Relaxed structures: WIr8

In WIr8, every Ir atom was replaced by Cu or Ru. Each began in the structure of WIr8, and the atoms and the lattice relaxed within its symmetry.

WIr8 (I4/mmm), relaxed in PBEsol:
{"group": "I4/mmm", "cell": {"a": 8.157, "c": 3.839}, "sites": [["Ir", "8h", 0.163, 0.163, 0.5], ["Ir", "8i", 0, 0.332, 0], ["W", "2a", 0, 0, 0]]}

WIr8 (I4/mmm), relaxed in HSE06:
{"group": "I4/mmm", "cell": {"a": 8.154, "c": 3.831}, "sites": [["Ir", "8h", 0.1618, 0.1618, 0.5], ["Ir", "8i", 0, 0.332, 0], ["W", "2a", 0, 0, 0]]}

WCu8 (I4/mmm), relaxed in PBEsol:
{"group": "I4/mmm", "cell": {"a": 7.911, "c": 3.431}, "sites": [["Cu", "8h", 0.1693, 0.1693, 0.5], ["Cu", "8i", 0, 0.3344, 0], ["W", "2a", 0, 0, 0]]}

WRu8 (I4/mmm), relaxed in PBEsol:
{"group": "I4/mmm", "cell": {"a": 8.053, "c": 3.786}, "sites": [["Ru", "8h", 0.1685, 0.1685, 0.5], ["Ru", "8i", 0, 0.3347, 0], ["W", "2a", 0, 0, 0]]}

WRu8 (I4/mmm), relaxed in HSE06:
{"group": "I4/mmm", "cell": {"a": 8.036, "c": 3.777}, "sites": [["Ru", "8h", 0.1698, 0.1698, 0.5], ["Ru", "8i", 0, 0.3348, 0], ["W", "2a", 0, 0, 0]]}

WCu8 (I4/mmm), held on the lattice of WIr8, relaxed in PBEsol:
{"group": "I4/mmm", "cell": {"a": 8.157, "c": 3.839}, "sites": [["Cu", "8h", 0.1636, 0.1636, 0.5], ["Cu", "8i", 0, 0.3289, 0], ["W", "2a", 0, 0, 0]]}

WCu8 (I4/mmm), held on the lattice of WIr8, relaxed in r2SCAN:
{"group": "I4/mmm", "cell": {"a": 8.19, "c": 3.851}, "sites": [["Cu", "8h", 0.1636, 0.1636, 0.5], ["Cu", "8i", 0, 0.3284, 0], ["W", "2a", 0, 0, 0]]}

WCu8 (I4/mmm), held on the lattice of WIr8, relaxed in HSE06:
{"group": "I4/mmm", "cell": {"a": 8.154, "c": 3.832}, "sites": [["Cu", "8h", 0.1643, 0.1643, 0.5], ["Cu", "8i", 0, 0.3288, 0], ["W", "2a", 0, 0, 0]]}
